Relaxed structures from a DFT study of In on Ga's site at the intrinsic stacking fault on (111) in GaSb (F-43m)

They can include metastable forms and reference structures, such as a clean host or a free molecule. Learned potentials proposed many of the starting structures, and made any amorphous part.

A guest at one site (Ga95InSb96), relaxed in r2SCAN:
192
Lattice="13.009 -7.5107 0 0 15.0215 0 0 0 28.3559" pbc="T T T"
Sb 6.503 -3.754 2.639
Sb 10.84 -3.756 2.639
Sb 4.336 0.002 2.639
Sb 8.673 0 2.64
Sb 2.169 3.755 2.639
Sb 6.506 3.757 2.639
Sb 10.842 3.755 2.639
Sb 0 7.509 2.639
Sb 4.336 7.511 2.64
Sb 8.673 7.512 2.639
Sb 2.167 11.266 2.64
Sb 0 0 2.774
Ga 8.671 -5.005 3.524
Ga 6.504 -1.25 3.525
Ga 10.841 -1.252 3.525
Ga 4.339 2.505 3.525
Ga 8.674 2.505 3.525
Ga 2.169 6.258 3.525
Ga 6.506 6.26 3.525
Ga 0 10.013 3.525
Ga 4.336 10.015 3.525
Ga 2.187 -1.262 3.557
Ga 0 2.525 3.557
Ga 10.823 6.249 3.557
Sb 8.672 -5.007 6.18
Sb 2.181 -1.259 6.205
Sb 6.505 -1.253 6.181
Sb 10.841 -1.25 6.181
Sb 0 2.519 6.205
Sb 4.336 2.504 6.18
Sb 8.671 2.504 6.181
Sb 2.167 6.261 6.181
Sb 6.504 6.258 6.181
Sb 10.828 6.252 6.205
Sb 0 10.014 6.18
Sb 4.337 10.015 6.181
Ga 10.839 -6.257 7.068
Ga 4.347 -2.509 7.08
Ga 8.674 -2.503 7.064
Ga 2.17 1.253 7.068
Ga 6.504 1.251 7.064
Ga 10.84 1.253 7.064
Ga 0 5.02 7.08
Ga 4.335 5.008 7.064
Ga 8.662 5.002 7.08
Ga 2.169 8.764 7.064
Ga 6.505 8.762 7.064
Ga 0 12.517 7.068
Sb 10.839 -6.258 9.72
Sb 4.341 -2.506 9.729
Sb 8.673 -2.503 9.717
Sb 2.169 1.253 9.72
Sb 6.504 1.252 9.717
Sb 10.84 1.252 9.717
Sb 0 5.014 9.729
Sb 4.336 5.007 9.717
Sb 8.667 5.004 9.729
Sb 2.168 8.763 9.718
Sb 6.504 8.762 9.717
Sb 0 12.517 9.72
Ga 6.509 -3.757 10.611
Ga 10.84 -3.754 10.607
Ga 0 0.001 10.605
Ga 4.338 0.001 10.607
Ga 8.673 0.001 10.605
Ga 2.169 3.757 10.607
Ga 6.5 3.753 10.611
Ga 10.84 3.755 10.607
Ga 0 7.517 10.611
Ga 4.336 7.511 10.605
Ga 8.672 7.511 10.607
Ga 2.169 11.266 10.607
Sb 6.506 -3.756 13.279
Sb 10.839 -3.755 13.275
Sb -0.001 0 13.274
Sb 4.336 0.001 13.275
Sb 8.672 0 13.274
Sb 2.168 3.755 13.275
Sb 6.502 3.754 13.279
Sb 10.841 3.755 13.275
Sb -0.001 7.513 13.278
Sb 4.336 7.511 13.274
Sb 8.672 7.512 13.275
Sb 2.167 11.266 13.275
Ga 10.84 -6.259 14.167
Ga 4.335 -2.504 14.163
Ga 8.672 -2.503 14.168
Ga 13.008 -2.504 14.163
Ga 2.166 1.251 14.167
Ga 6.503 1.25 14.168
Ga 10.838 1.252 14.168
Ga 4.334 5.008 14.168
Ga 8.672 5.007 14.163
Ga 13.008 5.007 14.167
Ga 2.168 8.763 14.168
Ga 6.503 8.761 14.168
Sb 10.842 -6.258 16.834
Sb 4.335 -2.501 16.83
Sb 8.673 -2.502 16.835
Sb 2.169 1.253 16.834
Sb 6.505 1.253 16.835
Sb 10.841 1.253 16.835
Sb 0.001 5.006 16.829
Sb 4.337 5.009 16.835
Sb 8.675 5.009 16.829
Sb 2.169 8.763 16.835
Sb 6.505 8.763 16.835
Sb 0.001 12.519 16.834
Ga 6.502 -3.752 17.716
Ga 10.843 -3.754 17.72
Ga 0.001 0.001 17.723
Ga 4.337 0.001 17.721
Ga 8.674 0.001 17.723
Ga 2.169 3.757 17.72
Ga 6.509 3.759 17.716
Ga 10.842 3.757 17.72
Ga 0.001 7.508 17.715
Ga 4.338 7.512 17.723
Ga 8.674 7.511 17.72
Ga 2.17 11.268 17.721
Sb 6.496 -3.75 20.365
Sb 10.84 -3.756 20.372
Sb 0 0.001 20.375
Sb 4.335 0.001 20.372
Sb 8.672 0.001 20.375
Sb 2.168 3.755 20.372
Sb 6.512 3.76 20.365
Sb 10.842 3.756 20.372
Sb 0 7.502 20.365
Sb 4.336 7.511 20.375
Sb 8.673 7.512 20.372
Sb 2.167 11.267 20.372
Ga 8.664 -5.001 21.24
Ga 4.346 2.51 21.24
Ga 0 10.004 21.24
Ga 2.169 -1.251 21.259
Ga 10.84 -1.253 21.256
Ga 6.503 -1.249 21.256
Ga 0 2.504 21.259
Ga 8.675 2.505 21.256
Ga 2.169 6.258 21.256
Ga 6.506 6.261 21.256
Ga 10.841 6.26 21.259
Ga 4.334 10.016 21.256
Sb 8.656 -4.997 23.889
Sb 2.169 -1.252 23.914
Sb 10.84 -1.254 23.911
Sb 6.502 -1.249 23.911
Sb 0 2.505 23.914
Sb 4.352 2.513 23.889
Sb 8.675 2.505 23.911
Sb 2.169 6.257 23.911
Sb 6.506 6.262 23.911
Sb 10.84 6.259 23.914
Sb 0 9.996 23.889
Sb 4.333 10.015 23.911
Ga 10.82 -6.246 24.767
Ga 4.337 -2.503 24.798
Ga 8.67 -2.501 24.795
Ga 10.841 1.249 24.795
Ga 2.189 1.264 24.767
Ga 6.508 1.254 24.795
Ga 0 5.008 24.798
Ga 4.34 5.01 24.795
Ga 8.673 5.008 24.798
Ga 2.168 8.76 24.795
Ga 6.502 8.765 24.795
Ga 0 12.494 24.767
Sb 10.733 -6.197 27.409
Sb 2.275 1.314 27.409
Sb 0 12.394 27.409
Sb 4.333 -2.501 27.453
Sb 8.655 -2.489 27.452
Sb 10.836 1.23 27.452
Sb 6.526 1.26 27.452
Sb 0 5.003 27.453
Sb 4.354 5.022 27.452
Sb 8.676 5.01 27.453
Sb 2.172 8.741 27.452
Sb 6.483 8.77 27.452
Ga 6.499 -3.752 28.34
Ga 10.821 -3.725 28.338
In 0 0 28.34
Ga 4.372 0.004 28.338
Ga 8.673 0.001 28.341
Ga 10.825 3.723 28.338
Ga 2.189 3.786 28.338
Ga 6.511 3.759 28.34
Ga 0 7.505 28.34
Ga 4.336 7.511 28.341
Ga 8.637 7.514 28.338
Ga 2.184 11.234 28.339
